Relaxed structures: F-43m SiGe(110) on Ibam SiS2(100)

5 cells of SiGe(110) on 2 of SiS2(100), with [001] along [001]; the film is strained by −0.1% and −2.9% in the plane and +0.8% along its normal. The learned potential PET-MAD placed the film on the substrate, for up to three pairs of terminations. DFT then relaxed up to 6 Å on each side of the interface, with the rest of the substrate held and the rest of the film rigid, and the same atoms of each slab alone.

The interface (Ge60H10S56Si88), relaxed in r2SCAN+rVV10:
214
Lattice="5.5245 0 0 0 18.9873 0 0 0 60.48" pbc="T T F"
S 0.016 1.127 7.915
S 2.779 8.351 7.906
S 0.016 10.62 7.915
S 2.779 17.844 7.906
Si 1.398 9.482 9.073
Si 4.161 9.481 9.074
Si 1.398 18.976 9.073
Si 4.161 18.975 9.074
S 2.78 1.13 10.228
S 0.018 8.331 10.22
S 2.78 10.623 10.228
S 0.018 17.824 10.22
S 0.009 3.623 10.77
S 2.771 5.868 10.777
S 0.009 13.116 10.77
S 2.771 15.362 10.777
Si 1.39 4.743 11.947
Si 4.152 4.742 11.946
Si 1.39 14.236 11.947
Si 4.152 14.235 11.946
S 2.772 3.606 13.107
S 0.009 5.869 13.116
S 2.772 13.1 13.107
S 0.009 15.363 13.116
S 0 1.128 13.575
S 2.762 8.365 13.575
S 0 10.622 13.575
S 2.762 17.859 13.575
Si 1.381 0 14.743
Si 4.143 0 14.743
Si 1.381 9.494 14.743
Si 4.143 9.494 14.743
S 2.762 1.128 15.91
S 0 8.365 15.91
S 2.762 10.622 15.91
S 0 17.859 15.91
S 0 3.619 16.365
S 2.762 5.875 16.365
S 0 13.112 16.365
S 2.762 15.369 16.365
Si 1.381 4.747 17.532
Si 4.143 4.747 17.532
Si 1.381 14.241 17.532
Si 4.143 14.241 17.532
S 2.762 3.619 18.7
S 0 5.875 18.7
S 2.762 13.112 18.7
S 0 15.369 18.7
S 0 1.128 19.155
S 2.762 8.365 19.155
S 0 10.622 19.155
S 2.762 17.859 19.155
Si 1.381 0 20.322
Si 4.143 0 20.322
Si 1.381 9.494 20.322
Si 4.143 9.494 20.322
S 2.762 1.128 21.489
S 0 8.365 21.489
S 2.762 10.622 21.489
S 0 17.859 21.489
S 0.142 3.906 21.966
S 2.899 6.175 22.038
S 2.699 15.15 21.956
S 5.464 12.901 22.118
Si 1.526 4.993 23.167
Si 4.284 5.001 23.163
Si 1.319 14.112 23.208
Si 4.078 14.109 23.204
S 2.91 3.831 24.284
S 5.457 15.3 24.308
S 5.314 0.916 24.361
S 0.145 6.064 24.396
S 2.7 13.069 24.457
S 2.57 17.564 24.735
S 0.205 10.468 25.126
S 2.951 8.243 25.336
Si 1.174 18.907 25.641
Si 3.938 18.921 25.661
Si 1.592 9.485 26.398
Si 4.323 9.491 26.381
S 2.542 1.283 26.514
S 5.322 18.014 27.008
S 2.974 10.759 27.436
S 0.189 8.38 27.645
Ge 2.596 6.709 29.329
Si 0.58 12.534 29.336
Ge 2.402 14.202 29.322
Ge 2.595 2.919 29.408
Ge 2.582 18.068 29.405
Si 1.11 8.495 29.973
Si 1.376 4.821 30.13
Ge 1.868 10.733 30.11
Si 1.383 16.14 30.149
Si 1.405 0.988 30.176
Si 3.551 14.346 31.497
Si 3.669 2.915 31.6
Ge 5.07 4.829 31.643
Si 3.561 6.662 31.592
Ge 5.102 12.468 31.565
Ge 5.041 16.195 31.612
Si 3.655 18.126 31.589
Ge 5.097 1.019 31.665
Ge 4.954 8.578 31.66
Si 3.672 10.582 31.667
Si 0.925 1.014 33.641
Ge 2.335 2.916 33.596
Si 0.899 4.803 33.63
Ge 2.288 6.708 33.611
Si 0.879 8.611 33.602
Ge 2.272 10.533 33.622
Si 0.871 12.447 33.591
Ge 2.329 14.309 33.58
Si 0.892 16.201 33.601
Ge 2.328 18.096 33.59
Ge 5.062 1.02 35.579
Si 3.653 2.918 35.579
Ge 5.062 4.817 35.579
Si 3.653 6.716 35.579
Ge 5.062 8.615 35.579
Si 3.653 10.513 35.579
Ge 5.062 12.412 35.579
Si 3.653 14.311 35.579
Ge 5.062 16.21 35.579
Si 3.653 18.108 35.579
Si 0.891 1.02 37.549
Ge 2.299 2.918 37.549
Si 0.891 4.817 37.549
Ge 2.299 6.716 37.549
Si 0.891 8.615 37.549
Ge 2.299 10.513 37.549
Si 0.891 12.412 37.549
Ge 2.299 14.311 37.549
Si 0.891 16.21 37.549
Ge 2.299 18.108 37.549
Ge 5.062 1.02 39.52
Si 3.653 2.918 39.52
Ge 5.062 4.817 39.52
Si 3.653 6.716 39.52
Ge 5.062 8.615 39.52
Si 3.653 10.513 39.52
Ge 5.062 12.412 39.52
Si 3.653 14.311 39.52
Ge 5.062 16.21 39.52
Si 3.653 18.108 39.52
Si 0.891 1.02 41.491
Ge 2.299 2.918 41.491
Si 0.891 4.817 41.491
Ge 2.299 6.716 41.491
Si 0.891 8.615 41.491
Ge 2.299 10.513 41.491
Si 0.891 12.412 41.491
Ge 2.299 14.311 41.491
Si 0.891 16.21 41.491
Ge 2.299 18.108 41.491
Ge 5.062 1.02 43.461
Si 3.653 2.918 43.461
Ge 5.062 4.817 43.461
Si 3.653 6.716 43.461
Ge 5.062 8.615 43.461
Si 3.653 10.513 43.461
Ge 5.062 12.412 43.461
Si 3.653 14.311 43.461
Ge 5.062 16.21 43.461
Si 3.653 18.108 43.461
Si 0.891 1.02 45.432
Ge 2.299 2.918 45.432
Si 0.891 4.817 45.432
Ge 2.299 6.716 45.432
Si 0.891 8.615 45.432
Ge 2.299 10.513 45.432
Si 0.891 12.412 45.432
Ge 2.299 14.311 45.432
Si 0.891 16.21 45.432
Ge 2.299 18.108 45.432
Ge 5.064 1.021 47.398
Si 3.653 2.92 47.4
Ge 5.064 4.819 47.398
Si 3.653 6.718 47.4
Ge 5.064 8.616 47.398
Si 3.653 10.515 47.4
Ge 5.064 12.413 47.398
Si 3.653 14.313 47.4
Ge 5.064 16.211 47.398
Si 3.653 18.11 47.4
Si 0.89 1.023 49.37
Ge 2.301 2.921 49.368
Si 0.89 4.82 49.37
Ge 2.301 6.719 49.368
Si 0.89 8.618 49.37
Ge 2.301 10.516 49.368
Si 0.89 12.415 49.37
Ge 2.301 14.314 49.368
Si 0.89 16.213 49.37
Ge 2.301 18.111 49.368
Ge 5.043 1.027 51.309
Si 3.66 2.925 51.325
Ge 5.043 4.824 51.309
Si 3.66 6.723 51.325
Ge 5.043 8.622 51.309
Si 3.66 10.52 51.325
Ge 5.043 12.419 51.309
Si 3.66 14.318 51.325
Ge 5.043 16.217 51.309
Si 3.66 18.115 51.325
H 2.769 2.927 52.521
H 2.769 6.725 52.521
H 2.769 10.522 52.521
H 2.769 14.32 52.521
H 2.769 18.117 52.521
H 0.426 1.029 52.551
H 0.426 4.826 52.551
H 0.426 8.624 52.551
H 0.426 12.421 52.551
H 0.426 16.219 52.551

The strained slab of F-43m SiGe(110) alone (Ge60H10Si60), relaxed in r2SCAN+rVV10:
130
Lattice="5.5245 0 0 0 18.9873 0 0 0 38.4" pbc="T T F"
Ge 2.556 2.916 7.587
Ge 2.556 6.713 7.587
Ge 2.556 10.511 7.587
Ge 2.556 14.308 7.587
Ge 2.556 18.106 7.588
Si 1.395 1.017 8.438
Si 1.395 4.814 8.438
Si 1.396 8.612 8.438
Si 1.395 12.41 8.437
Si 1.395 16.207 8.437
Si 3.608 2.913 9.806
Si 3.608 6.711 9.806
Si 3.608 10.508 9.806
Si 3.607 14.306 9.806
Si 3.608 18.103 9.806
Ge 5.061 1.015 9.901
Ge 5.061 4.812 9.901
Ge 5.062 8.61 9.901
Ge 5.061 12.407 9.901
Ge 5.061 16.204 9.901
Ge 2.328 2.914 11.846
Ge 2.328 6.711 11.846
Ge 2.328 10.509 11.846
Ge 2.328 14.306 11.846
Ge 2.328 18.103 11.846
Si 0.9 1.015 11.88
Si 0.9 4.812 11.88
Si 0.9 8.61 11.88
Si 0.9 12.407 11.88
Si 0.9 16.205 11.88
Ge 5.066 1.014 13.841
Si 3.658 2.913 13.841
Ge 5.066 4.811 13.841
Si 3.658 6.71 13.841
Ge 5.066 8.609 13.841
Si 3.658 10.508 13.841
Ge 5.066 12.406 13.841
Si 3.658 14.305 13.841
Ge 5.066 16.204 13.841
Si 3.658 18.102 13.841
Si 0.896 1.014 15.812
Ge 2.304 2.913 15.812
Si 0.896 4.811 15.812
Ge 2.304 6.71 15.812
Si 0.896 8.609 15.812
Ge 2.304 10.508 15.812
Si 0.896 12.406 15.812
Ge 2.304 14.305 15.812
Si 0.896 16.204 15.812
Ge 2.304 18.102 15.812
Ge 5.066 1.014 17.782
Si 3.658 2.913 17.782
Ge 5.066 4.811 17.782
Si 3.658 6.71 17.782
Ge 5.066 8.609 17.782
Si 3.658 10.508 17.782
Ge 5.066 12.406 17.782
Si 3.658 14.305 17.782
Ge 5.066 16.204 17.782
Si 3.658 18.102 17.782
Si 0.896 1.014 19.753
Ge 2.304 2.913 19.753
Si 0.896 4.811 19.753
Ge 2.304 6.71 19.753
Si 0.896 8.609 19.753
Ge 2.304 10.508 19.753
Si 0.896 12.406 19.753
Ge 2.304 14.305 19.753
Si 0.896 16.204 19.753
Ge 2.304 18.102 19.753
Ge 5.066 1.014 21.724
Si 3.658 2.913 21.724
Ge 5.066 4.811 21.724
Si 3.658 6.71 21.724
Ge 5.066 8.609 21.724
Si 3.658 10.508 21.724
Ge 5.066 12.406 21.724
Si 3.658 14.305 21.724
Ge 5.066 16.204 21.724
Si 3.658 18.102 21.724
Si 0.896 1.014 23.694
Ge 2.304 2.913 23.694
Si 0.896 4.811 23.694
Ge 2.304 6.71 23.694
Si 0.896 8.609 23.694
Ge 2.304 10.508 23.694
Si 0.896 12.406 23.694
Ge 2.304 14.305 23.694
Si 0.896 16.204 23.694
Ge 2.304 18.102 23.694
Ge 5.069 1.015 25.661
Si 3.658 2.915 25.662
Ge 5.069 4.813 25.661
Si 3.658 6.712 25.662
Ge 5.069 8.61 25.661
Si 3.658 10.509 25.662
Ge 5.069 12.408 25.661
Si 3.658 14.307 25.662
Ge 5.069 16.205 25.661
Si 3.658 18.105 25.662
Si 0.895 1.017 27.633
Ge 2.306 2.915 27.631
Si 0.895 4.814 27.633
Ge 2.306 6.713 27.631
Si 0.895 8.612 27.633
Ge 2.306 10.51 27.631
Si 0.895 12.409 27.633
Ge 2.306 14.308 27.631
Si 0.895 16.207 27.633
Ge 2.306 18.105 27.631
Ge 5.048 1.021 29.572
Si 3.665 2.919 29.587
Ge 5.048 4.819 29.572
Si 3.665 6.717 29.587
Ge 5.048 8.616 29.572
Si 3.665 10.514 29.587
Ge 5.048 12.414 29.572
Si 3.665 14.312 29.587
Ge 5.048 16.211 29.572
Si 3.665 18.109 29.587
H 0.431 1.023 30.813
H 2.774 2.921 30.784
H 0.431 4.821 30.813
H 2.774 6.719 30.784
H 0.431 8.618 30.813
H 2.774 10.516 30.784
H 0.431 12.415 30.813
H 2.774 14.314 30.784
H 0.431 16.213 30.813
H 2.774 18.111 30.784
